Relaxed structures from a DFT study of an adlayer of atomic N on Ir(111)

They can include metastable forms and reference structures, such as a clean host or a free molecule. Learned potentials proposed many of the starting structures, and made any amorphous part.

A slab (Ir96N), relaxed in rev-vdW-DF2 with the first 64 atoms held:
97
Lattice="10.9144 0 0 -5.4572 9.4522 0 0 0 27.5" pbc="T T F"
Ir 1.364 0.788 6
Ir 4.093 0.788 6
Ir 6.822 0.788 6
Ir 9.55 0.788 6
Ir 0 3.151 6
Ir 2.729 3.151 6
Ir 5.457 3.151 6
Ir 8.186 3.151 6
Ir -1.364 5.514 6
Ir 1.364 5.514 6
Ir 4.093 5.514 6
Ir 6.822 5.514 6
Ir -2.729 7.877 6
Ir 0 7.877 6
Ir 2.729 7.877 6
Ir 5.457 7.877 6
Ir 0 0 8.228
Ir 2.729 0 8.228
Ir 5.457 0 8.228
Ir 8.186 0 8.228
Ir -1.364 2.363 8.228
Ir 1.364 2.363 8.228
Ir 4.093 2.363 8.228
Ir 6.822 2.363 8.228
Ir -2.729 4.726 8.228
Ir 0 4.726 8.228
Ir 2.729 4.726 8.228
Ir 5.457 4.726 8.228
Ir -4.093 7.089 8.228
Ir -1.364 7.089 8.228
Ir 1.364 7.089 8.228
Ir 4.093 7.089 8.228
Ir 0 1.575 10.456
Ir 2.729 1.575 10.456
Ir 5.457 1.575 10.456
Ir 8.186 1.575 10.456
Ir -1.364 3.938 10.456
Ir 1.364 3.938 10.456
Ir 4.093 3.938 10.456
Ir 6.822 3.938 10.456
Ir -2.729 6.301 10.456
Ir 0 6.301 10.456
Ir 2.729 6.301 10.456
Ir 5.457 6.301 10.456
Ir -4.093 8.665 10.456
Ir -1.364 8.665 10.456
Ir 1.364 8.665 10.456
Ir 4.093 8.665 10.456
Ir 1.364 0.788 12.684
Ir 4.093 0.788 12.684
Ir 6.822 0.788 12.684
Ir 9.55 0.788 12.684
Ir 0 3.151 12.684
Ir 2.729 3.151 12.684
Ir 5.457 3.151 12.684
Ir 8.186 3.151 12.684
Ir -1.364 5.514 12.684
Ir 1.364 5.514 12.684
Ir 4.093 5.514 12.684
Ir 6.822 5.514 12.684
Ir -2.729 7.877 12.684
Ir 0 7.877 12.684
Ir 2.729 7.877 12.684
Ir 5.457 7.877 12.684
Ir 0.003 0 14.889
Ir 2.734 0 14.905
Ir 8.184 0.001 14.898
Ir -1.349 2.372 14.916
Ir 1.365 2.372 14.91
Ir 4.098 2.36 14.895
Ir 6.828 2.362 14.895
Ir -2.714 4.726 14.91
Ir 0.002 4.725 14.862
Ir 2.721 4.721 14.91
Ir 5.46 4.722 14.905
Ir -4.092 7.088 14.892
Ir -1.357 7.076 14.91
Ir 1.364 7.071 14.916
Ir 4.094 7.087 14.889
Ir 0.005 9.447 14.895
Ir 0.014 1.513 17.078
Ir 2.747 1.566 17.089
Ir 5.471 1.567 17.082
Ir 8.193 1.569 17.086
Ir 4.11 3.927 17.089
Ir 6.832 3.924 17.085
Ir -2.771 6.326 17.076
Ir 2.79 6.32 17.078
Ir 5.466 6.296 17.08
Ir -4.083 8.659 17.08
Ir -1.346 8.662 17.085
Ir 1.374 8.662 17.086
Ir 4.099 8.661 17.078
Ir -1.411 3.902 17.16
Ir 1.442 3.893 17.157
Ir 0.008 6.36 17.16
N 0.024 4.712 18.206

A slab (Ir96N4), relaxed in rev-vdW-DF2 with the first 64 atoms held:
100
Lattice="10.9144 0 0 -5.4572 9.4522 0 0 0 27.5" pbc="T T F"
Ir 1.364 0.788 6
Ir 4.093 0.788 6
Ir 6.822 0.788 6
Ir 9.55 0.788 6
Ir 0 3.151 6
Ir 2.729 3.151 6
Ir 5.457 3.151 6
Ir 8.186 3.151 6
Ir -1.364 5.514 6
Ir 1.364 5.514 6
Ir 4.093 5.514 6
Ir 6.822 5.514 6
Ir -2.729 7.877 6
Ir 0 7.877 6
Ir 2.729 7.877 6
Ir 5.457 7.877 6
Ir 0 0 8.228
Ir 2.729 0 8.228
Ir 5.457 0 8.228
Ir 8.186 0 8.228
Ir -1.364 2.363 8.228
Ir 1.364 2.363 8.228
Ir 4.093 2.363 8.228
Ir 6.822 2.363 8.228
Ir -2.729 4.726 8.228
Ir 0 4.726 8.228
Ir 2.729 4.726 8.228
Ir 5.457 4.726 8.228
Ir -4.093 7.089 8.228
Ir -1.364 7.089 8.228
Ir 1.364 7.089 8.228
Ir 4.093 7.089 8.228
Ir 0 1.575 10.456
Ir 2.729 1.575 10.456
Ir 5.457 1.575 10.456
Ir 8.186 1.575 10.456
Ir -1.364 3.938 10.456
Ir 1.364 3.938 10.456
Ir 4.093 3.938 10.456
Ir 6.822 3.938 10.456
Ir -2.729 6.301 10.456
Ir 0 6.301 10.456
Ir 2.729 6.301 10.456
Ir 5.457 6.301 10.456
Ir -4.093 8.665 10.456
Ir -1.364 8.665 10.456
Ir 1.364 8.665 10.456
Ir 4.093 8.665 10.456
Ir 1.364 0.788 12.684
Ir 4.093 0.788 12.684
Ir 6.822 0.788 12.684
Ir 9.55 0.788 12.684
Ir 0 3.151 12.684
Ir 2.729 3.151 12.684
Ir 5.457 3.151 12.684
Ir 8.186 3.151 12.684
Ir -1.364 5.514 12.684
Ir 1.364 5.514 12.684
Ir 4.093 5.514 12.684
Ir 6.822 5.514 12.684
Ir -2.729 7.877 12.684
Ir 0 7.877 12.684
Ir 2.729 7.877 12.684
Ir 5.457 7.877 12.684
Ir 4.095 2.362 14.849
Ir 0.002 4.725 14.849
Ir -4.091 7.088 14.849
Ir 2.73 9.451 14.849
Ir 5.466 0.007 14.898
Ir -1.352 2.356 14.929
Ir 1.373 2.369 14.898
Ir 6.82 2.352 14.898
Ir -2.72 4.733 14.898
Ir 2.727 4.715 14.898
Ir 5.47 4.719 14.929
Ir -1.366 7.078 14.898
Ir 1.377 7.082 14.929
Ir 4.102 7.096 14.898
Ir -2.716 9.445 14.929
Ir 5.456 9.441 14.898
Ir 0.051 1.546 17.075
Ir 5.464 1.572 17.138
Ir 1.371 3.935 17.138
Ir 6.872 3.909 17.075
Ir -2.722 6.298 17.138
Ir 2.779 6.272 17.075
Ir -1.313 8.635 17.075
Ir 4.099 8.661 17.138
Ir 2.683 1.554 17.168
Ir 8.182 1.625 17.168
Ir -1.41 3.917 17.168
Ir 4.089 3.988 17.168
Ir 5.412 6.28 17.168
Ir -0.004 6.351 17.168
Ir 1.319 8.643 17.168
Ir -4.097 8.714 17.168
N 8.185 0.001 18.265
N 4.091 2.363 18.265
N -0.001 4.727 18.265
N -4.094 7.09 18.265

A slab (Ir96N4), relaxed in rev-vdW-DF2 with the first 64 atoms held:
100
Lattice="10.9144 0 0 -5.4572 9.4522 0 0 0 27.5" pbc="T T F"
Ir 1.364 0.788 6
Ir 4.093 0.788 6
Ir 6.822 0.788 6
Ir 9.55 0.788 6
Ir 0 3.151 6
Ir 2.729 3.151 6
Ir 5.457 3.151 6
Ir 8.186 3.151 6
Ir -1.364 5.514 6
Ir 1.364 5.514 6
Ir 4.093 5.514 6
Ir 6.822 5.514 6
Ir -2.729 7.877 6
Ir 0 7.877 6
Ir 2.729 7.877 6
Ir 5.457 7.877 6
Ir 0 0 8.228
Ir 2.729 0 8.228
Ir 5.457 0 8.228
Ir 8.186 0 8.228
Ir -1.364 2.363 8.228
Ir 1.364 2.363 8.228
Ir 4.093 2.363 8.228
Ir 6.822 2.363 8.228
Ir -2.729 4.726 8.228
Ir 0 4.726 8.228
Ir 2.729 4.726 8.228
Ir 5.457 4.726 8.228
Ir -4.093 7.089 8.228
Ir -1.364 7.089 8.228
Ir 1.364 7.089 8.228
Ir 4.093 7.089 8.228
Ir 0 1.575 10.456
Ir 2.729 1.575 10.456
Ir 5.457 1.575 10.456
Ir 8.186 1.575 10.456
Ir -1.364 3.938 10.456
Ir 1.364 3.938 10.456
Ir 4.093 3.938 10.456
Ir 6.822 3.938 10.456
Ir -2.729 6.301 10.456
Ir 0 6.301 10.456
Ir 2.729 6.301 10.456
Ir 5.457 6.301 10.456
Ir -4.093 8.665 10.456
Ir -1.364 8.665 10.456
Ir 1.364 8.665 10.456
Ir 4.093 8.665 10.456
Ir 1.364 0.788 12.684
Ir 4.093 0.788 12.684
Ir 6.822 0.788 12.684
Ir 9.55 0.788 12.684
Ir 0 3.151 12.684
Ir 2.729 3.151 12.684
Ir 5.457 3.151 12.684
Ir 8.186 3.151 12.684
Ir -1.364 5.514 12.684
Ir 1.364 5.514 12.684
Ir 4.093 5.514 12.684
Ir 6.822 5.514 12.684
Ir -2.729 7.877 12.684
Ir 0 7.877 12.684
Ir 2.729 7.877 12.684
Ir 5.457 7.877 12.684
Ir 2.73 -0.001 14.86
Ir 8.187 -0.001 14.86
Ir -1.358 2.36 14.912
Ir 1.371 2.364 14.903
Ir 4.099 2.359 14.912
Ir 6.828 2.364 14.903
Ir -2.726 4.721 14.903
Ir 0.001 4.725 14.86
Ir 2.731 4.721 14.903
Ir 5.458 4.725 14.86
Ir -4.087 7.086 14.911
Ir -1.358 7.09 14.903
Ir 1.37 7.085 14.911
Ir 4.099 7.09 14.903
Ir -5.455 9.446 14.903
Ir 0.002 9.447 14.903
Ir 0.013 1.569 17.058
Ir 5.469 1.569 17.058
Ir -2.717 6.295 17.058
Ir 2.74 6.294 17.058
Ir 2.741 1.615 17.158
Ir 8.198 1.616 17.158
Ir -1.393 3.909 17.159
Ir 1.417 3.908 17.165
Ir 4.064 3.908 17.159
Ir 6.874 3.908 17.165
Ir 0.012 6.342 17.159
Ir 5.469 6.341 17.159
Ir -4.122 8.634 17.158
Ir -1.312 8.635 17.165
Ir 1.336 8.634 17.158
Ir 4.145 8.634 17.165
N 0.01 4.721 18.265
N 5.468 4.72 18.265
N -2.718 9.447 18.265
N 2.739 9.447 18.265

A slab (Ir96N4), relaxed in rev-vdW-DF2 with the first 64 atoms held:
100
Lattice="10.9144 0 0 -5.4572 9.4522 0 0 0 27.5" pbc="T T F"
Ir 1.364 0.788 6
Ir 4.093 0.788 6
Ir 6.822 0.788 6
Ir 9.55 0.788 6
Ir 0 3.151 6
Ir 2.729 3.151 6
Ir 5.457 3.151 6
Ir 8.186 3.151 6
Ir -1.364 5.514 6
Ir 1.364 5.514 6
Ir 4.093 5.514 6
Ir 6.822 5.514 6
Ir -2.729 7.877 6
Ir 0 7.877 6
Ir 2.729 7.877 6
Ir 5.457 7.877 6
Ir 0 0 8.228
Ir 2.729 0 8.228
Ir 5.457 0 8.228
Ir 8.186 0 8.228
Ir -1.364 2.363 8.228
Ir 1.364 2.363 8.228
Ir 4.093 2.363 8.228
Ir 6.822 2.363 8.228
Ir -2.729 4.726 8.228
Ir 0 4.726 8.228
Ir 2.729 4.726 8.228
Ir 5.457 4.726 8.228
Ir -4.093 7.089 8.228
Ir -1.364 7.089 8.228
Ir 1.364 7.089 8.228
Ir 4.093 7.089 8.228
Ir 0 1.575 10.456
Ir 2.729 1.575 10.456
Ir 5.457 1.575 10.456
Ir 8.186 1.575 10.456
Ir -1.364 3.938 10.456
Ir 1.364 3.938 10.456
Ir 4.093 3.938 10.456
Ir 6.822 3.938 10.456
Ir -2.729 6.301 10.456
Ir 0 6.301 10.456
Ir 2.729 6.301 10.456
Ir 5.457 6.301 10.456
Ir -4.093 8.665 10.456
Ir -1.364 8.665 10.456
Ir 1.364 8.665 10.456
Ir 4.093 8.665 10.456
Ir 1.364 0.788 12.684
Ir 4.093 0.788 12.684
Ir 6.822 0.788 12.684
Ir 9.55 0.788 12.684
Ir 0 3.151 12.684
Ir 2.729 3.151 12.684
Ir 5.457 3.151 12.684
Ir 8.186 3.151 12.684
Ir -1.364 5.514 12.684
Ir 1.364 5.514 12.684
Ir 4.093 5.514 12.684
Ir 6.822 5.514 12.684
Ir -2.729 7.877 12.684
Ir 0 7.877 12.684
Ir 2.729 7.877 12.684
Ir 5.457 7.877 12.684
Ir 1.368 2.361 14.913
Ir 4.101 2.364 14.907
Ir 6.822 2.358 14.894
Ir 9.552 2.351 14.883
Ir 0.011 4.731 14.883
Ir 2.734 4.731 14.857
Ir 5.452 4.727 14.887
Ir 8.182 4.728 14.893
Ir -1.359 7.091 14.894
Ir 1.369 7.091 14.917
Ir 4.104 7.083 14.911
Ir 6.818 7.093 14.886
Ir -2.726 9.445 14.907
Ir 2.73 9.447 14.917
Ir 5.455 9.445 14.857
Ir 0.002 9.451 14.864
Ir 2.747 1.565 17.055
Ir 8.192 1.631 17.059
Ir -1.307 3.905 17.075
Ir -0.045 6.268 17.059
Ir -0.002 1.623 17.156
Ir 5.478 1.635 17.153
Ir 1.322 3.916 17.156
Ir 4.111 3.898 17.153
Ir 6.841 3.908 17.202
Ir -2.693 6.3 17.202
Ir 2.752 6.34 17.156
Ir 5.493 6.281 17.177
Ir -1.406 8.616 17.153
Ir 1.418 8.633 17.157
Ir 4.071 8.625 17.156
Ir -4.049 8.669 17.152
N 0.005 9.449 18.23
N 0.01 0.009 18.258
N 2.726 4.713 18.258
N 6.845 5.5 18.359

A slab (Ir96N4), relaxed in rev-vdW-DF2 with the first 64 atoms held:
100
Lattice="10.9144 0 0 -5.4572 9.4522 0 0 0 27.5" pbc="T T F"
Ir 1.364 0.788 6
Ir 4.093 0.788 6
Ir 6.822 0.788 6
Ir 9.55 0.788 6
Ir 0 3.151 6
Ir 2.729 3.151 6
Ir 5.457 3.151 6
Ir 8.186 3.151 6
Ir -1.364 5.514 6
Ir 1.364 5.514 6
Ir 4.093 5.514 6
Ir 6.822 5.514 6
Ir -2.729 7.877 6
Ir 0 7.877 6
Ir 2.729 7.877 6
Ir 5.457 7.877 6
Ir 0 0 8.228
Ir 2.729 0 8.228
Ir 5.457 0 8.228
Ir 8.186 0 8.228
Ir -1.364 2.363 8.228
Ir 1.364 2.363 8.228
Ir 4.093 2.363 8.228
Ir 6.822 2.363 8.228
Ir -2.729 4.726 8.228
Ir 0 4.726 8.228
Ir 2.729 4.726 8.228
Ir 5.457 4.726 8.228
Ir -4.093 7.089 8.228
Ir -1.364 7.089 8.228
Ir 1.364 7.089 8.228
Ir 4.093 7.089 8.228
Ir 0 1.575 10.456
Ir 2.729 1.575 10.456
Ir 5.457 1.575 10.456
Ir 8.186 1.575 10.456
Ir -1.364 3.938 10.456
Ir 1.364 3.938 10.456
Ir 4.093 3.938 10.456
Ir 6.822 3.938 10.456
Ir -2.729 6.301 10.456
Ir 0 6.301 10.456
Ir 2.729 6.301 10.456
Ir 5.457 6.301 10.456
Ir -4.093 8.665 10.456
Ir -1.364 8.665 10.456
Ir 1.364 8.665 10.456
Ir 4.093 8.665 10.456
Ir 1.364 0.788 12.684
Ir 4.093 0.788 12.684
Ir 6.822 0.788 12.684
Ir 9.55 0.788 12.684
Ir 0 3.151 12.684
Ir 2.729 3.151 12.684
Ir 5.457 3.151 12.684
Ir 8.186 3.151 12.684
Ir -1.364 5.514 12.684
Ir 1.364 5.514 12.684
Ir 4.093 5.514 12.684
Ir 6.822 5.514 12.684
Ir -2.729 7.877 12.684
Ir 0 7.877 12.684
Ir 2.729 7.877 12.684
Ir 5.457 7.877 12.684
Ir 6.824 7.081 14.843
Ir 5.472 0.003 14.884
Ir 8.182 0.001 14.851
Ir -1.353 2.362 14.923
Ir 1.365 2.372 14.89
Ir 4.1 2.362 14.879
Ir 6.83 2.355 14.887
Ir -2.727 4.729 14.908
Ir 0 4.727 14.855
Ir 2.73 4.723 14.894
Ir 5.472 4.726 14.908
Ir -1.367 7.074 14.911
Ir 1.375 7.081 14.93
Ir 4.098 7.096 14.895
Ir -2.722 9.432 14.911
Ir 5.451 9.437 14.894
Ir 2.692 1.549 17.077
Ir 0.051 1.556 17.064
Ir 1.436 3.901 17.148
Ir -2.726 6.285 17.137
Ir 2.787 6.257 17.069
Ir -1.302 8.697 17.071
Ir 4.103 8.651 17.131
Ir 5.401 1.57 17.19
Ir 8.224 1.6 17.16
Ir -1.415 3.913 17.156
Ir 6.84 3.889 17.19
Ir 4.093 3.96 17.212
Ir 5.421 6.317 17.156
Ir -0.003 6.352 17.153
Ir -4.08 8.723 17.165
Ir 1.318 8.654 17.162
N 0.023 4.715 18.222
N -4.09 7.105 18.26
N 2.734 9.444 18.262
N 5.456 3.127 18.368

A slab (Ir96N6), relaxed in rev-vdW-DF2 with the first 64 atoms held:
102
Lattice="10.9144 0 0 -5.4572 9.4522 0 0 0 27.5" pbc="T T F"
Ir 1.364 0.788 6
Ir 4.093 0.788 6
Ir 6.822 0.788 6
Ir 9.55 0.788 6
Ir 0 3.151 6
Ir 2.729 3.151 6
Ir 5.457 3.151 6
Ir 8.186 3.151 6
Ir -1.364 5.514 6
Ir 1.364 5.514 6
Ir 4.093 5.514 6
Ir 6.822 5.514 6
Ir -2.729 7.877 6
Ir 0 7.877 6
Ir 2.729 7.877 6
Ir 5.457 7.877 6
Ir 0 0 8.228
Ir 2.729 0 8.228
Ir 5.457 0 8.228
Ir 8.186 0 8.228
Ir -1.364 2.363 8.228
Ir 1.364 2.363 8.228
Ir 4.093 2.363 8.228
Ir 6.822 2.363 8.228
Ir -2.729 4.726 8.228
Ir 0 4.726 8.228
Ir 2.729 4.726 8.228
Ir 5.457 4.726 8.228
Ir -4.093 7.089 8.228
Ir -1.364 7.089 8.228
Ir 1.364 7.089 8.228
Ir 4.093 7.089 8.228
Ir 0 1.575 10.456
Ir 2.729 1.575 10.456
Ir 5.457 1.575 10.456
Ir 8.186 1.575 10.456
Ir -1.364 3.938 10.456
Ir 1.364 3.938 10.456
Ir 4.093 3.938 10.456
Ir 6.822 3.938 10.456
Ir -2.729 6.301 10.456
Ir 0 6.301 10.456
Ir 2.729 6.301 10.456
Ir 5.457 6.301 10.456
Ir -4.093 8.665 10.456
Ir -1.364 8.665 10.456
Ir 1.364 8.665 10.456
Ir 4.093 8.665 10.456
Ir 1.364 0.788 12.684
Ir 4.093 0.788 12.684
Ir 6.822 0.788 12.684
Ir 9.55 0.788 12.684
Ir 0 3.151 12.684
Ir 2.729 3.151 12.684
Ir 5.457 3.151 12.684
Ir 8.186 3.151 12.684
Ir -1.364 5.514 12.684
Ir 1.364 5.514 12.684
Ir 4.093 5.514 12.684
Ir 6.822 5.514 12.684
Ir -2.729 7.877 12.684
Ir 0 7.877 12.684
Ir 2.729 7.877 12.684
Ir 5.457 7.877 12.684
Ir 1.367 2.355 14.844
Ir 5.465 4.726 14.841
Ir 1.365 7.091 14.839
Ir 0.01 0 14.858
Ir 2.725 0.002 14.911
Ir -1.353 2.361 14.918
Ir 4.104 2.361 14.915
Ir 6.827 2.369 14.931
Ir -2.729 4.729 14.853
Ir 0.002 4.718 14.912
Ir 2.735 4.722 14.913
Ir -1.35 7.093 14.914
Ir 4.095 7.09 14.908
Ir 6.827 7.076 14.914
Ir 0.002 9.445 14.853
Ir 2.726 9.443 14.925
Ir 2.762 1.592 17.142
Ir 5.464 1.58 17.142
Ir 8.206 1.565 17.067
Ir -1.338 3.93 17.143
Ir 1.382 3.943 17.143
Ir 4.1 3.931 17.146
Ir 0.021 6.266 17.142
Ir 2.748 6.288 17.138
Ir 5.445 6.3 17.143
Ir 4.095 8.634 17.142
Ir -2.675 6.347 17.166
Ir -4.057 8.594 17.171
Ir -1.421 8.664 17.166
Ir -0.027 1.581 17.26
Ir 6.844 3.885 17.256
Ir 1.411 8.691 17.26
N 5.358 0.047 18.325
N 1.462 2.403 18.323
N -2.618 4.785 18.328
N 5.392 4.776 18.33
N 1.372 6.985 18.322
N 5.47 9.329 18.322

A slab (Ir96N6), relaxed in rev-vdW-DF2 with the first 64 atoms held:
102
Lattice="10.9144 0 0 -5.4572 9.4522 0 0 0 27.5" pbc="T T F"
Ir 1.364 0.788 6
Ir 4.093 0.788 6
Ir 6.822 0.788 6
Ir 9.55 0.788 6
Ir 0 3.151 6
Ir 2.729 3.151 6
Ir 5.457 3.151 6
Ir 8.186 3.151 6
Ir -1.364 5.514 6
Ir 1.364 5.514 6
Ir 4.093 5.514 6
Ir 6.822 5.514 6
Ir -2.729 7.877 6
Ir 0 7.877 6
Ir 2.729 7.877 6
Ir 5.457 7.877 6
Ir 0 0 8.228
Ir 2.729 0 8.228
Ir 5.457 0 8.228
Ir 8.186 0 8.228
Ir -1.364 2.363 8.228
Ir 1.364 2.363 8.228
Ir 4.093 2.363 8.228
Ir 6.822 2.363 8.228
Ir -2.729 4.726 8.228
Ir 0 4.726 8.228
Ir 2.729 4.726 8.228
Ir 5.457 4.726 8.228
Ir -4.093 7.089 8.228
Ir -1.364 7.089 8.228
Ir 1.364 7.089 8.228
Ir 4.093 7.089 8.228
Ir 0 1.575 10.456
Ir 2.729 1.575 10.456
Ir 5.457 1.575 10.456
Ir 8.186 1.575 10.456
Ir -1.364 3.938 10.456
Ir 1.364 3.938 10.456
Ir 4.093 3.938 10.456
Ir 6.822 3.938 10.456
Ir -2.729 6.301 10.456
Ir 0 6.301 10.456
Ir 2.729 6.301 10.456
Ir 5.457 6.301 10.456
Ir -4.093 8.665 10.456
Ir -1.364 8.665 10.456
Ir 1.364 8.665 10.456
Ir 4.093 8.665 10.456
Ir 1.364 0.788 12.684
Ir 4.093 0.788 12.684
Ir 6.822 0.788 12.684
Ir 9.55 0.788 12.684
Ir 0 3.151 12.684
Ir 2.729 3.151 12.684
Ir 5.457 3.151 12.684
Ir 8.186 3.151 12.684
Ir -1.364 5.514 12.684
Ir 1.364 5.514 12.684
Ir 4.093 5.514 12.684
Ir 6.822 5.514 12.684
Ir -2.729 7.877 12.684
Ir 0 7.877 12.684
Ir 2.729 7.877 12.684
Ir 5.457 7.877 12.684
Ir 1.359 2.361 14.848
Ir -2.726 4.727 14.842
Ir 0.007 0.002 14.898
Ir 2.735 0.014 14.9
Ir -1.367 2.369 14.903
Ir 4.094 2.358 14.903
Ir 6.829 2.354 14.902
Ir 0.006 4.725 14.898
Ir 2.74 4.718 14.916
Ir 5.473 4.722 14.876
Ir -1.347 7.09 14.92
Ir 1.371 7.087 14.867
Ir 4.093 7.083 14.88
Ir 6.826 7.078 14.877
Ir 0.002 9.448 14.859
Ir 2.716 9.436 14.903
Ir 2.748 1.59 17.138
Ir 5.461 1.656 17.143
Ir 1.344 3.927 17.139
Ir 6.841 3.89 17.14
Ir -1.343 3.983 17.133
Ir 0.037 6.264 17.141
Ir -2.73 6.353 17.149
Ir -4.059 8.582 17.073
Ir 8.218 1.545 17.172
Ir 4.166 3.961 17.179
Ir 5.436 6.366 17.172
Ir -1.44 8.679 17.156
Ir 1.365 8.665 17.209
Ir 4.14 8.718 17.179
Ir -0.009 1.568 17.305
Ir 2.775 6.279 17.264
N 5.35 0.081 18.274
N 1.465 2.411 18.335
N -2.725 4.743 18.268
N 9.485 0.75 18.437
N 4.221 5.477 18.413
N 1.305 7.035 18.359

A slab (Ir96N6), relaxed in rev-vdW-DF2 with the first 64 atoms held:
102
Lattice="10.9144 0 0 -5.4572 9.4522 0 0 0 27.5" pbc="T T F"
Ir 1.364 0.788 6
Ir 4.093 0.788 6
Ir 6.822 0.788 6
Ir 9.55 0.788 6
Ir 0 3.151 6
Ir 2.729 3.151 6
Ir 5.457 3.151 6
Ir 8.186 3.151 6
Ir -1.364 5.514 6
Ir 1.364 5.514 6
Ir 4.093 5.514 6
Ir 6.822 5.514 6
Ir -2.729 7.877 6
Ir 0 7.877 6
Ir 2.729 7.877 6
Ir 5.457 7.877 6
Ir 0 0 8.228
Ir 2.729 0 8.228
Ir 5.457 0 8.228
Ir 8.186 0 8.228
Ir -1.364 2.363 8.228
Ir 1.364 2.363 8.228
Ir 4.093 2.363 8.228
Ir 6.822 2.363 8.228
Ir -2.729 4.726 8.228
Ir 0 4.726 8.228
Ir 2.729 4.726 8.228
Ir 5.457 4.726 8.228
Ir -4.093 7.089 8.228
Ir -1.364 7.089 8.228
Ir 1.364 7.089 8.228
Ir 4.093 7.089 8.228
Ir 0 1.575 10.456
Ir 2.729 1.575 10.456
Ir 5.457 1.575 10.456
Ir 8.186 1.575 10.456
Ir -1.364 3.938 10.456
Ir 1.364 3.938 10.456
Ir 4.093 3.938 10.456
Ir 6.822 3.938 10.456
Ir -2.729 6.301 10.456
Ir 0 6.301 10.456
Ir 2.729 6.301 10.456
Ir 5.457 6.301 10.456
Ir -4.093 8.665 10.456
Ir -1.364 8.665 10.456
Ir 1.364 8.665 10.456
Ir 4.093 8.665 10.456
Ir 1.364 0.788 12.684
Ir 4.093 0.788 12.684
Ir 6.822 0.788 12.684
Ir 9.55 0.788 12.684
Ir 0 3.151 12.684
Ir 2.729 3.151 12.684
Ir 5.457 3.151 12.684
Ir 8.186 3.151 12.684
Ir -1.364 5.514 12.684
Ir 1.364 5.514 12.684
Ir 4.093 5.514 12.684
Ir 6.822 5.514 12.684
Ir -2.729 7.877 12.684
Ir 0 7.877 12.684
Ir 2.729 7.877 12.684
Ir 5.457 7.877 12.684
Ir 5.458 4.722 14.825
Ir 1.362 7.096 14.848
Ir 0.005 9.447 14.849
Ir 0.003 0.005 14.874
Ir 2.726 0.006 14.908
Ir -1.359 2.358 14.866
Ir 1.359 2.356 14.858
Ir 4.102 2.361 14.917
Ir 6.821 2.356 14.916
Ir 0.01 4.711 14.913
Ir 2.735 4.727 14.91
Ir 8.185 4.723 14.904
Ir -1.344 7.099 14.883
Ir 4.09 7.085 14.905
Ir 6.824 7.08 14.907
Ir 2.736 9.45 14.946
Ir 2.765 1.589 17.14
Ir 5.463 1.565 17.147
Ir 8.165 1.591 17.145
Ir 4.102 3.931 17.147
Ir 6.838 3.926 17.146
Ir 1.407 3.951 17.14
Ir -2.659 6.329 17.08
Ir 2.74 6.291 17.14
Ir 5.468 6.299 17.149
Ir 4.104 8.604 17.145
Ir -1.399 4 17.169
Ir -0.028 6.242 17.158
Ir -4.051 8.58 17.169
Ir -1.422 8.653 17.162
Ir 1.404 8.676 17.235
Ir 0.007 1.559 17.296
N 5.352 0.026 18.322
N 1.518 2.447 18.346
N 9.405 2.461 18.345
N 5.479 4.721 18.291
N 1.351 6.968 18.314
N 5.473 9.259 18.343

A slab (Ir96N6), relaxed in rev-vdW-DF2 with the first 64 atoms held:
102
Lattice="10.9144 0 0 -5.4572 9.4522 0 0 0 27.5" pbc="T T F"
Ir 1.364 0.788 6
Ir 4.093 0.788 6
Ir 6.822 0.788 6
Ir 9.55 0.788 6
Ir 0 3.151 6
Ir 2.729 3.151 6
Ir 5.457 3.151 6
Ir 8.186 3.151 6
Ir -1.364 5.514 6
Ir 1.364 5.514 6
Ir 4.093 5.514 6
Ir 6.822 5.514 6
Ir -2.729 7.877 6
Ir 0 7.877 6
Ir 2.729 7.877 6
Ir 5.457 7.877 6
Ir 0 0 8.228
Ir 2.729 0 8.228
Ir 5.457 0 8.228
Ir 8.186 0 8.228
Ir -1.364 2.363 8.228
Ir 1.364 2.363 8.228
Ir 4.093 2.363 8.228
Ir 6.822 2.363 8.228
Ir -2.729 4.726 8.228
Ir 0 4.726 8.228
Ir 2.729 4.726 8.228
Ir 5.457 4.726 8.228
Ir -4.093 7.089 8.228
Ir -1.364 7.089 8.228
Ir 1.364 7.089 8.228
Ir 4.093 7.089 8.228
Ir 0 1.575 10.456
Ir 2.729 1.575 10.456
Ir 5.457 1.575 10.456
Ir 8.186 1.575 10.456
Ir -1.364 3.938 10.456
Ir 1.364 3.938 10.456
Ir 4.093 3.938 10.456
Ir 6.822 3.938 10.456
Ir -2.729 6.301 10.456
Ir 0 6.301 10.456
Ir 2.729 6.301 10.456
Ir 5.457 6.301 10.456
Ir -4.093 8.665 10.456
Ir -1.364 8.665 10.456
Ir 1.364 8.665 10.456
Ir 4.093 8.665 10.456
Ir 1.364 0.788 12.684
Ir 4.093 0.788 12.684
Ir 6.822 0.788 12.684
Ir 9.55 0.788 12.684
Ir 0 3.151 12.684
Ir 2.729 3.151 12.684
Ir 5.457 3.151 12.684
Ir 8.186 3.151 12.684
Ir -1.364 5.514 12.684
Ir 1.364 5.514 12.684
Ir 4.093 5.514 12.684
Ir 6.822 5.514 12.684
Ir -2.729 7.877 12.684
Ir 0 7.877 12.684
Ir 2.729 7.877 12.684
Ir 5.457 7.877 12.684
Ir 0.005 -0.001 14.855
Ir 2.735 -0.001 14.867
Ir 8.184 0.001 14.911
Ir -1.35 2.363 14.888
Ir 1.367 2.369 14.94
Ir 4.092 2.352 14.907
Ir 6.82 2.361 14.882
Ir -2.72 4.733 14.89
Ir 0.007 4.733 14.851
Ir 2.725 4.727 14.856
Ir 5.449 4.728 14.883
Ir -4.09 7.109 14.897
Ir -1.36 7.094 14.919
Ir 1.361 7.076 14.912
Ir 4.099 7.084 14.899
Ir -0.004 9.448 14.863
Ir -0.038 1.587 17.129
Ir 8.191 1.638 17.056
Ir 4.116 3.892 17.147
Ir -0.025 6.303 17.138
Ir 1.424 8.625 17.147
Ir 2.758 1.586 17.154
Ir 5.518 1.638 17.151
Ir -1.374 3.894 17.157
Ir 1.376 3.897 17.222
Ir 6.832 3.917 17.198
Ir -2.754 6.297 17.171
Ir 2.784 6.338 17.158
Ir 5.499 6.287 17.171
Ir -1.352 8.611 17.226
Ir 4.055 8.621 17.155
Ir -4.092 8.657 17.221
N 5.584 0.062 18.28
N 10.801 0.058 18.306
N -0.09 4.771 18.313
N 2.833 4.772 18.31
N 2.74 0.106 18.356
N 6.83 5.495 18.38
